Relaxed structures from a DFT study of these cases:
- the etch step (*Si)2(*SiH)SiH + H2O2(g) → (*Si)(*SiH)SiH(OH) + *Si(OH) (H2O2 breaking the Si-Si back bond) on Si(100)-(2×1), with one H on each dimer atom
- the etch step H2O2(g) → H2O (near the surface, with no covalent bond to it) + O (on its neighbour Si and a further Si), with the surface's Si-Si parted (the first reaction of H2O2 near the Si-Si back bond of (*Si)2(*SiH)SiH) on Si(100)-(2×1), with one H on each dimer atom

They can include metastable forms and reference structures, such as a clean host or a free molecule. Learned potentials proposed many of the starting structures, and made any amorphous part.

A slab (H26O2Si56), relaxed in r2SCAN+rVV10 with the first 32 atoms held:
84
Lattice="10.8715 0 0 0 10.8715 0 0 0 25" pbc="T T F"
H 0.806 0.806 6.005
H 6.239 0.804 6
H 1.912 1.912 6.005
H 7.35 1.914 6
H 3.524 3.524 6.005
H 8.957 3.522 6
H 4.63 4.63 6.005
H 10.068 4.632 6
H 0.804 6.239 6
H 6.242 6.242 6.005
H 7.348 7.348 6.005
H 1.914 7.35 6
H 3.522 8.957 6
H 8.959 8.959 6.005
H 4.632 10.068 6
H 10.066 10.066 6.005
Si 0 0 6.928
Si 5.436 0 6.928
Si 2.718 2.718 6.928
Si 8.154 2.718 6.928
Si 0 5.436 6.928
Si 5.436 5.436 6.928
Si 2.718 8.154 6.928
Si 8.154 8.154 6.928
Si 4.077 1.359 8.287
Si 9.513 1.359 8.287
Si 1.359 4.077 8.287
Si 6.795 4.077 8.287
Si 4.077 6.795 8.287
Si 9.513 6.795 8.287
Si 1.359 9.513 8.287
Si 6.795 9.513 8.287
Si 8.13 0.023 9.643
Si 5.458 2.696 9.644
Si 10.849 2.741 9.642
Si 8.175 5.414 9.643
Si 2.695 5.459 9.644
Si 0.024 8.131 9.643
Si 5.412 8.176 9.643
Si 2.742 10.846 9.643
Si 1.359 1.358 10.915
Si 4.079 4.08 10.919
Si 6.791 6.793 10.919
Si 9.513 9.513 10.916
Si 6.793 1.358 11.083
Si 9.513 4.078 11.081
Si 1.364 6.799 11.085
Si 4.074 9.507 11.085
Si 10.869 0.002 12.232
Si 2.72 2.715 12.228
Si 5.428 5.443 12.241
Si 8.152 8.154 12.23
Si 8.152 2.72 12.48
Si 0.003 5.439 12.479
Si 2.72 8.152 12.497
Si 5.433 10.867 12.483
Si 9.587 1.288 13.72
Si 3.997 1.429 13.721
Si 1.433 3.998 13.715
Si 6.72 4.155 13.72
Si 4.156 6.725 13.75
Si 9.433 6.866 13.719
Si 6.866 9.43 13.723
Si 1.286 9.598 13.727
Si 0.503 2.217 14.939
Si 4.937 3.212 14.936
Si 3.234 4.909 14.927
Si 7.648 5.942 14.944
Si 10.345 8.674 14.921
Si 8.647 10.377 14.938
Si 2.206 0.518 14.952
Si 5.95 7.648 14.962
H 0.123 2.603 16.33
H 5.307 2.841 16.334
H 2.84 5.213 16.341
H 8.037 5.557 16.333
O 2.715 8.118 16.307
H 10.709 8.301 16.329
H 8.281 10.745 16.337
H 2.575 0.162 16.351
H 5.596 8.028 16.358
H 1.777 8.292 16.485
H 3.204 6.648 17.374
O 3.146 7.594 17.588

A slab (H26O2Si56), relaxed in r2SCAN+rVV10 with the first 32 atoms held:
84
Lattice="10.8715 0 0 0 10.8715 0 0 0 25" pbc="T T F"
H 0.806 0.806 6.005
H 6.239 0.804 6
H 1.912 1.912 6.005
H 7.35 1.914 6
H 3.524 3.524 6.005
H 8.957 3.522 6
H 4.63 4.63 6.005
H 10.068 4.632 6
H 0.804 6.239 6
H 6.242 6.242 6.005
H 7.348 7.348 6.005
H 1.914 7.35 6
H 3.522 8.957 6
H 8.959 8.959 6.005
H 4.632 10.068 6
H 10.066 10.066 6.005
Si 0 0 6.928
Si 5.436 0 6.928
Si 2.718 2.718 6.928
Si 8.154 2.718 6.928
Si 0 5.436 6.928
Si 5.436 5.436 6.928
Si 2.718 8.154 6.928
Si 8.154 8.154 6.928
Si 4.077 1.359 8.287
Si 9.513 1.359 8.287
Si 1.359 4.077 8.287
Si 6.795 4.077 8.287
Si 4.077 6.795 8.287
Si 9.513 6.795 8.287
Si 1.359 9.513 8.287
Si 6.795 9.513 8.287
Si 8.13 0.023 9.643
Si 5.458 2.696 9.644
Si 10.849 2.741 9.643
Si 8.178 5.413 9.643
Si 2.695 5.459 9.645
Si 0.024 8.13 9.644
Si 5.412 8.176 9.643
Si 2.741 10.848 9.643
Si 1.361 1.36 10.916
Si 4.077 4.077 10.92
Si 6.794 6.794 10.916
Si 9.512 9.512 10.917
Si 6.794 1.359 11.083
Si 9.516 4.08 11.083
Si 1.359 6.794 11.086
Si 4.074 9.509 11.083
Si 0 0.002 12.23
Si 2.716 2.718 12.235
Si 5.435 5.438 12.234
Si 8.152 8.152 12.231
Si 8.155 2.723 12.479
Si 0.005 5.434 12.491
Si 2.72 8.148 12.489
Si 5.432 10.869 12.479
Si 9.591 1.292 13.718
Si 4.001 1.433 13.721
Si 1.443 4.002 13.735
Si 6.721 4.154 13.721
Si 4.153 6.711 13.734
Si 9.432 6.867 13.726
Si 6.863 9.433 13.719
Si 1.284 9.592 13.724
Si 2.209 0.51 14.944
Si 0.506 2.214 14.947
Si 4.937 3.218 14.936
Si 7.643 5.944 14.948
Si 5.94 7.647 14.949
Si 10.34 8.681 14.918
Si 8.644 10.382 14.927
Si 3.237 4.918 14.958
H 2.585 0.123 16.338
H 0.125 2.584 16.342
H 5.321 2.833 16.327
H 8.026 5.565 16.34
H 5.566 8.03 16.342
H 10.666 8.337 16.337
H 8.279 10.748 16.329
H 2.885 5.272 16.357
H 1.434 8.012 17.039
O 0.954 6.295 17.645
O 1.899 7.395 17.628
H 0.571 6.404 18.525

A slab (H26O2Si56), relaxed in r2SCAN+rVV10 with the first 32 atoms held:
84
Lattice="10.8715 0 0 0 10.8715 0 0 0 25" pbc="T T F"
H 0.806 0.806 6.005
H 6.239 0.804 6
H 1.912 1.912 6.005
H 7.35 1.914 6
H 3.524 3.524 6.005
H 8.957 3.522 6
H 4.63 4.63 6.005
H 10.068 4.632 6
H 0.804 6.239 6
H 6.242 6.242 6.005
H 7.348 7.348 6.005
H 1.914 7.35 6
H 3.522 8.957 6
H 8.959 8.959 6.005
H 4.632 10.068 6
H 10.066 10.066 6.005
Si 0 0 6.928
Si 5.436 0 6.928
Si 2.718 2.718 6.928
Si 8.154 2.718 6.928
Si 0 5.436 6.928
Si 5.436 5.436 6.928
Si 2.718 8.154 6.928
Si 8.154 8.154 6.928
Si 4.077 1.359 8.287
Si 9.513 1.359 8.287
Si 1.359 4.077 8.287
Si 6.795 4.077 8.287
Si 4.077 6.795 8.287
Si 9.513 6.795 8.287
Si 1.359 9.513 8.287
Si 6.795 9.513 8.287
Si 8.132 0.022 9.644
Si 5.459 2.695 9.642
Si 10.849 2.741 9.643
Si 8.177 5.412 9.643
Si 2.694 5.461 9.644
Si 0.024 8.131 9.644
Si 5.411 8.177 9.643
Si 2.741 10.847 9.644
Si 1.357 1.356 10.917
Si 4.077 4.079 10.915
Si 6.795 6.795 10.916
Si 9.516 9.515 10.919
Si 6.794 1.358 11.082
Si 9.514 4.078 11.083
Si 1.361 6.799 11.086
Si 4.072 9.507 11.086
Si 2.718 2.718 12.227
Si 5.436 5.437 12.233
Si 8.156 8.153 12.229
Si 0.007 10.867 12.24
Si 8.157 2.716 12.481
Si -0.001 5.441 12.483
Si 2.712 8.157 12.499
Si 5.431 10.869 12.479
Si 9.588 1.281 13.723
Si 3.994 1.43 13.718
Si 1.431 3.998 13.717
Si 6.721 4.15 13.719
Si 4.15 6.716 13.731
Si 9.44 6.879 13.727
Si 6.874 9.441 13.716
Si 1.279 9.588 13.75
Si 0.503 2.216 14.941
Si 4.937 3.21 14.933
Si 3.236 4.908 14.925
Si 7.657 5.934 14.94
Si 5.96 7.639 14.925
Si 8.658 10.365 14.944
Si 2.207 0.517 14.952
Si 10.359 8.663 14.963
H 0.125 2.604 16.333
H 5.307 2.839 16.332
H 2.864 5.226 16.342
H 8.023 5.563 16.339
H 5.592 8.025 16.328
O 2.668 8.146 16.294
H 8.265 10.75 16.332
H 2.595 0.178 16.351
H 10.711 8.281 16.359
H 3.595 8.378 16.457
H 2.32 6.639 17.363
O 2.296 7.586 17.577

A slab (H26O2Si56), relaxed in r2SCAN+rVV10 with the first 32 atoms held:
84
Lattice="10.8715 0 0 0 10.8715 0 0 0 25" pbc="T T F"
H 0.806 0.806 6.005
H 6.239 0.804 6
H 1.912 1.912 6.005
H 7.35 1.914 6
H 3.524 3.524 6.005
H 8.957 3.522 6
H 4.63 4.63 6.005
H 10.068 4.632 6
H 0.804 6.239 6
H 6.242 6.242 6.005
H 7.348 7.348 6.005
H 1.914 7.35 6
H 3.522 8.957 6
H 8.959 8.959 6.005
H 4.632 10.068 6
H 10.066 10.066 6.005
Si 0 0 6.928
Si 5.436 0 6.928
Si 2.718 2.718 6.928
Si 8.154 2.718 6.928
Si 0 5.436 6.928
Si 5.436 5.436 6.928
Si 2.718 8.154 6.928
Si 8.154 8.154 6.928
Si 4.077 1.359 8.287
Si 9.513 1.359 8.287
Si 1.359 4.077 8.287
Si 6.795 4.077 8.287
Si 4.077 6.795 8.287
Si 9.513 6.795 8.287
Si 1.359 9.513 8.287
Si 6.795 9.513 8.287
Si 8.131 0.022 9.643
Si 5.459 2.695 9.642
Si 10.849 2.742 9.643
Si 8.177 5.413 9.644
Si 2.692 5.46 9.643
Si 0.023 8.13 9.643
Si 5.413 8.176 9.644
Si 2.742 10.848 9.643
Si 1.359 1.36 10.916
Si 4.075 4.077 10.915
Si 6.798 6.797 10.919
Si 9.511 9.509 10.919
Si 6.796 1.359 11.081
Si 9.517 4.082 11.085
Si 1.354 6.792 11.086
Si 4.076 9.51 11.084
Si 2.72 2.716 12.233
Si 5.433 5.438 12.228
Si 8.161 8.147 12.241
Si 0.001 10.87 12.229
Si 8.157 2.721 12.479
Si 10.87 5.438 12.497
Si 2.713 8.151 12.483
Si 5.438 10.87 12.48
Si 9.584 1.28 13.718
Si 4.006 1.433 13.72
Si 1.445 4.004 13.728
Si 6.716 4.151 13.715
Si 4.147 6.715 13.721
Si 9.443 6.874 13.75
Si 6.873 9.438 13.72
Si 1.277 9.585 13.723
Si 2.223 0.494 14.937
Si 0.52 2.192 14.92
Si 4.935 3.221 14.939
Si 7.627 5.953 14.927
Si 5.93 7.655 14.935
Si 8.66 10.366 14.943
Si 3.236 4.924 14.952
Si 10.366 8.668 14.961
H 2.591 0.127 16.337
H 0.146 2.555 16.329
H 5.322 2.84 16.33
O 10.843 5.436 16.314
H 7.934 5.559 16.341
H 5.559 8.026 16.334
H 8.275 10.756 16.332
H 2.882 5.293 16.352
H 10.745 8.314 16.357
H 0.123 4.493 16.485
H 9.382 5.949 17.382
O 10.325 5.868 17.596

A slab (H26O2Si56), relaxed in r2SCAN+rVV10 with the first 32 atoms held:
84
Lattice="10.8715 0 0 0 10.8715 0 0 0 25" pbc="T T F"
H 0.806 0.806 6.005
H 6.239 0.804 6
H 1.912 1.912 6.005
H 7.35 1.914 6
H 3.524 3.524 6.005
H 8.957 3.522 6
H 4.63 4.63 6.005
H 10.068 4.632 6
H 0.804 6.239 6
H 6.242 6.242 6.005
H 7.348 7.348 6.005
H 1.914 7.35 6
H 3.522 8.957 6
H 8.959 8.959 6.005
H 4.632 10.068 6
H 10.066 10.066 6.005
Si 0 0 6.928
Si 5.436 0 6.928
Si 2.718 2.718 6.928
Si 8.154 2.718 6.928
Si 0 5.436 6.928
Si 5.436 5.436 6.928
Si 2.718 8.154 6.928
Si 8.154 8.154 6.928
Si 4.077 1.359 8.287
Si 9.513 1.359 8.287
Si 1.359 4.077 8.287
Si 6.795 4.077 8.287
Si 4.077 6.795 8.287
Si 9.513 6.795 8.287
Si 1.359 9.513 8.287
Si 6.795 9.513 8.287
Si 8.131 0.023 9.643
Si 5.459 2.694 9.643
Si 10.848 2.743 9.644
Si 8.177 5.413 9.644
Si 2.693 5.459 9.643
Si 0.023 8.13 9.643
Si 5.414 8.176 9.644
Si 2.741 10.849 9.642
Si 1.359 1.36 10.915
Si 4.077 4.077 10.916
Si 6.799 6.797 10.918
Si 9.511 9.51 10.917
Si 6.796 1.36 11.083
Si 9.514 4.081 11.086
Si 1.354 6.79 11.085
Si 4.076 9.512 11.082
Si 0 -0.001 12.227
Si 2.718 2.719 12.232
Si 5.438 5.435 12.229
Si 8.161 8.149 12.24
Si 8.153 2.723 12.484
Si 10.866 5.439 12.498
Si 2.713 8.151 12.479
Si 5.438 10.87 12.481
Si 9.585 1.281 13.718
Si 4.004 1.433 13.719
Si 1.433 3.998 13.73
Si 6.722 4.161 13.726
Si 4.156 6.723 13.716
Si 9.433 6.871 13.75
Si 6.87 9.434 13.722
Si 1.277 9.584 13.718
Si 2.22 0.492 14.934
Si 0.519 2.19 14.926
Si 4.94 3.217 14.941
Si 3.242 4.922 14.924
Si 5.94 7.647 14.943
Si 8.656 10.369 14.94
Si 7.641 5.946 14.962
Si 10.361 8.671 14.953
H 2.59 0.12 16.332
H 0.15 2.512 16.344
H 5.307 2.846 16.34
H 2.869 5.311 16.326
O 10.818 5.428 16.284
H 5.548 8.033 16.331
H 8.276 10.754 16.332
H 7.991 5.566 16.359
H 0.871 5.685 16.427
H 10.75 8.331 16.351
H 10.527 3.929 17.38
O 10.487 4.878 17.582

A slab (H26O2Si56), relaxed in r2SCAN+rVV10 with the first 32 atoms held:
84
Lattice="10.8715 0 0 0 10.8715 0 0 0 25" pbc="T T F"
H 0.806 0.806 6.005
H 6.239 0.804 6
H 1.912 1.912 6.005
H 7.35 1.914 6
H 3.524 3.524 6.005
H 8.957 3.522 6
H 4.63 4.63 6.005
H 10.068 4.632 6
H 0.804 6.239 6
H 6.242 6.242 6.005
H 7.348 7.348 6.005
H 1.914 7.35 6
H 3.522 8.957 6
H 8.959 8.959 6.005
H 4.632 10.068 6
H 10.066 10.066 6.005
Si 0 0 6.928
Si 5.436 0 6.928
Si 2.718 2.718 6.928
Si 8.154 2.718 6.928
Si 0 5.436 6.928
Si 5.436 5.436 6.928
Si 2.718 8.154 6.928
Si 8.154 8.154 6.928
Si 4.077 1.359 8.287
Si 9.513 1.359 8.287
Si 1.359 4.077 8.287
Si 6.795 4.077 8.287
Si 4.077 6.795 8.287
Si 9.513 6.795 8.287
Si 1.359 9.513 8.287
Si 6.795 9.513 8.287
Si 8.13 0.025 9.643
Si 5.459 2.696 9.644
Si 10.847 2.741 9.643
Si 8.175 5.412 9.644
Si 2.696 5.459 9.644
Si 0.025 8.13 9.643
Si 5.412 8.176 9.644
Si 2.741 10.847 9.643
Si 1.358 1.358 10.914
Si 4.078 4.079 10.92
Si 6.792 6.793 10.919
Si 9.515 9.514 10.913
Si 6.795 1.361 11.084
Si 9.511 4.077 11.084
Si 1.362 6.795 11.085
Si 4.076 9.51 11.085
Si 0 0 12.232
Si 2.716 2.717 12.227
Si 5.432 5.439 12.243
Si 8.156 8.155 12.225
Si 5.437 -0.001 12.481
Si 8.153 2.719 12.488
Si 0.002 5.434 12.481
Si 2.72 8.151 12.491
Si 9.59 1.282 13.726
Si 3.997 1.433 13.717
Si 1.438 4.001 13.72
Si 6.719 4.155 13.734
Si 4.151 6.717 13.745
Si 9.441 6.875 13.715
Si 6.874 9.435 13.716
Si 1.283 9.59 13.725
Si 2.21 0.51 14.942
Si 0.508 2.214 14.941
Si 4.915 3.228 14.932
Si 7.652 5.954 14.938
Si 5.946 7.657 14.949
Si 10.364 8.661 14.942
Si 8.659 10.362 14.941
Si 3.211 4.929 14.962
H 2.592 0.134 16.336
H 0.131 2.592 16.335
H 5.3 2.795 16.317
H 2.802 5.282 16.349
H 8.064 5.582 16.327
H 5.592 8.066 16.338
H 10.737 8.279 16.336
H 8.275 10.733 16.336
O 5.334 5.572 17.427
H 6.239 5.738 17.725
H 4.914 3.785 17.837
O 4.904 4.58 18.394

A slab (H26O2Si56), relaxed in r2SCAN+rVV10 with the first 32 atoms held:
84
Lattice="10.8715 0 0 0 10.8715 0 0 0 25" pbc="T T F"
H 0.806 0.806 6.005
H 6.239 0.804 6
H 1.912 1.912 6.005
H 7.35 1.914 6
H 3.524 3.524 6.005
H 8.957 3.522 6
H 4.63 4.63 6.005
H 10.068 4.632 6
H 0.804 6.239 6
H 6.242 6.242 6.005
H 7.348 7.348 6.005
H 1.914 7.35 6
H 3.522 8.957 6
H 8.959 8.959 6.005
H 4.632 10.068 6
H 10.066 10.066 6.005
Si 0 0 6.928
Si 5.436 0 6.928
Si 2.718 2.718 6.928
Si 8.154 2.718 6.928
Si 0 5.436 6.928
Si 5.436 5.436 6.928
Si 2.718 8.154 6.928
Si 8.154 8.154 6.928
Si 4.077 1.359 8.287
Si 9.513 1.359 8.287
Si 1.359 4.077 8.287
Si 6.795 4.077 8.287
Si 4.077 6.795 8.287
Si 9.513 6.795 8.287
Si 1.359 9.513 8.287
Si 6.795 9.513 8.287
Si 8.131 0.022 9.644
Si 5.459 2.695 9.642
Si 10.848 2.742 9.643
Si 8.178 5.413 9.644
Si 2.693 5.46 9.644
Si 0.023 8.13 9.643
Si 5.413 8.176 9.643
Si 2.741 10.848 9.643
Si 1.358 1.359 10.916
Si 4.076 4.077 10.915
Si 6.797 6.797 10.917
Si 9.51 9.509 10.919
Si 6.796 1.36 11.082
Si 9.517 4.081 11.086
Si 1.355 6.793 11.086
Si 4.076 9.511 11.083
Si 2.717 2.718 12.231
Si 5.436 5.436 12.228
Si 8.159 8.146 12.24
Si 0.001 10.869 12.23
Si 8.155 2.723 12.48
Si 10.868 5.442 12.497
Si 2.713 8.154 12.483
Si 5.438 10.869 12.481
Si 9.583 1.279 13.717
Si 4.004 1.434 13.718
Si 1.439 4.004 13.729
Si 6.724 4.16 13.72
Si 4.155 6.722 13.717
Si 9.436 6.874 13.749
Si 6.873 9.437 13.722
Si 1.275 9.585 13.727
Si 2.222 0.497 14.938
Si 0.517 2.193 14.921
Si 4.942 3.218 14.935
Si 3.244 4.92 14.928
Si 5.938 7.651 14.94
Si 8.66 10.366 14.944
Si 7.637 5.948 14.954
Si 10.363 8.664 14.962
H 2.59 0.135 16.338
H 0.14 2.562 16.328
H 5.312 2.845 16.333
H 2.919 5.292 16.342
O 0.032 5.454 16.304
H 5.55 8.028 16.332
H 8.276 10.759 16.333
H 10.797 4.499 16.439
H 7.972 5.567 16.355
H 10.745 8.308 16.357
H 1.469 5.927 17.423
O 0.518 5.868 17.604

A slab (H26O2Si56), relaxed in r2SCAN+rVV10 with the first 32 atoms held:
84
Lattice="10.8715 0 0 0 10.8715 0 0 0 25" pbc="T T F"
H 0.806 0.806 6.005
H 6.239 0.804 6
H 1.912 1.912 6.005
H 7.35 1.914 6
H 3.524 3.524 6.005
H 8.957 3.522 6
H 4.63 4.63 6.005
H 10.068 4.632 6
H 0.804 6.239 6
H 6.242 6.242 6.005
H 7.348 7.348 6.005
H 1.914 7.35 6
H 3.522 8.957 6
H 8.959 8.959 6.005
H 4.632 10.068 6
H 10.066 10.066 6.005
Si 0 0 6.928
Si 5.436 0 6.928
Si 2.718 2.718 6.928
Si 8.154 2.718 6.928
Si 0 5.436 6.928
Si 5.436 5.436 6.928
Si 2.718 8.154 6.928
Si 8.154 8.154 6.928
Si 4.077 1.359 8.287
Si 9.513 1.359 8.287
Si 1.359 4.077 8.287
Si 6.795 4.077 8.287
Si 4.077 6.795 8.287
Si 9.513 6.795 8.287
Si 1.359 9.513 8.287
Si 6.795 9.513 8.287
Si 8.128 0.026 9.64
Si 5.453 2.704 9.644
Si 10.855 2.735 9.639
Si 8.156 5.422 9.63
Si 2.699 5.457 9.644
Si 0.038 8.121 9.638
Si 5.41 8.175 9.649
Si 2.742 10.849 9.662
Si 1.375 1.386 10.946
Si 4.095 4.104 10.932
Si 6.786 6.793 10.931
Si 9.527 9.511 10.889
Si 9.476 4.06 11.034
Si 6.778 1.358 11.074
Si 1.37 6.782 11.09
Si 4.068 9.488 11.106
Si 8.166 8.168 12.207
Si 0.016 10.853 12.216
Si 2.754 2.761 12.274
Si 5.446 5.437 12.284
Si 10.809 5.426 12.41
Si 5.42 0.008 12.481
Si 8.146 2.711 12.465
Si 2.738 8.102 12.537
Si 9.551 1.23 13.678
Si 1.251 3.917 13.654
Si 6.744 4.134 13.746
Si 9.437 6.872 13.693
Si 6.903 9.476 13.684
Si 1.29 9.57 13.719
Si 4.004 1.445 13.757
Si 4.231 6.73 13.821
Si 2.197 0.492 14.94
Si 0.433 2.122 14.903
O 2.018 4.843 14.865
Si 7.673 5.96 14.934
Si 6.035 7.718 14.917
Si 10.367 8.649 14.926
Si 8.665 10.348 14.93
Si 5.044 3.121 15.034
Si 3.966 5.168 15.61
H 1.508 4.959 15.68
H 2.551 0.13 16.344
H 0.073 2.607 16.271
H 5.634 2.556 16.288
H 5.265 5.569 16.317
H 8.085 5.607 16.325
H 5.672 8.116 16.31
H 10.739 8.257 16.319
H 8.284 10.744 16.318
O 2.974 5.367 16.954
H 3.467 5.645 17.729

A slab (H26O2Si56), relaxed in r2SCAN+rVV10 with the first 32 atoms held:
84
Lattice="10.8715 0 0 0 10.8715 0 0 0 25" pbc="T T F"
H 0.806 0.806 6.005
H 6.239 0.804 6
H 1.912 1.912 6.005
H 7.35 1.914 6
H 3.524 3.524 6.005
H 8.957 3.522 6
H 4.63 4.63 6.005
H 10.068 4.632 6
H 0.804 6.239 6
H 6.242 6.242 6.005
H 7.348 7.348 6.005
H 1.914 7.35 6
H 3.522 8.957 6
H 8.959 8.959 6.005
H 4.632 10.068 6
H 10.066 10.066 6.005
Si 0 0 6.928
Si 5.436 0 6.928
Si 2.718 2.718 6.928
Si 8.154 2.718 6.928
Si 0 5.436 6.928
Si 5.436 5.436 6.928
Si 2.718 8.154 6.928
Si 8.154 8.154 6.928
Si 4.077 1.359 8.287
Si 9.513 1.359 8.287
Si 1.359 4.077 8.287
Si 6.795 4.077 8.287
Si 4.077 6.795 8.287
Si 9.513 6.795 8.287
Si 1.359 9.513 8.287
Si 6.795 9.513 8.287
Si 2.726 0.014 9.624
Si 8.125 0.025 9.639
Si 5.445 2.7 9.647
Si 2.696 5.448 9.645
Si 0.035 8.106 9.64
Si 5.42 8.171 9.633
Si 10.851 2.745 9.655
Si 8.185 5.409 9.664
Si 1.364 1.379 10.946
Si 4.041 4.051 10.943
Si 6.773 6.777 10.936
Si 9.51 9.49 10.881
Si 4.099 9.571 11.004
Si 6.792 1.375 11.075
Si 9.545 4.086 11.124
Si 1.371 6.767 11.096
Si 8.174 8.128 12.214
Si 10.849 10.856 12.191
Si 2.719 2.706 12.327
Si 5.388 5.412 12.257
Si 2.734 8.241 12.355
Si 5.443 -0.001 12.464
Si 8.132 2.736 12.483
Si 0.072 5.394 12.579
Si 4.224 6.935 13.603
Si 9.535 1.237 13.667
Si 9.448 6.849 13.722
Si 6.916 9.455 13.677
Si 1.28 9.577 13.657
Si 4.018 1.377 13.768
Si 6.685 4.159 13.753
Si 1.438 3.889 13.915
O 3.192 6.163 14.687
Si 2.187 0.429 14.947
Si 0.415 2.053 14.93
Si 7.644 5.956 14.943
Si 6.005 7.711 14.905
Si 10.379 8.651 14.905
Si 8.672 10.348 14.92
Si 5.055 3.067 15.054
H 2.764 6.752 15.318
Si 3 4.07 15.75
H 10.832 2.38 16.316
H 5.682 2.488 16.28
H 8.005 5.594 16.347
H 5.53 8.087 16.272
H 10.788 8.286 16.298
H 8.288 10.731 16.311
H 2.522 10.805 16.31
O 2.674 2.716 16.712
H 2.877 5.144 16.774
H 2.042 2.834 17.424
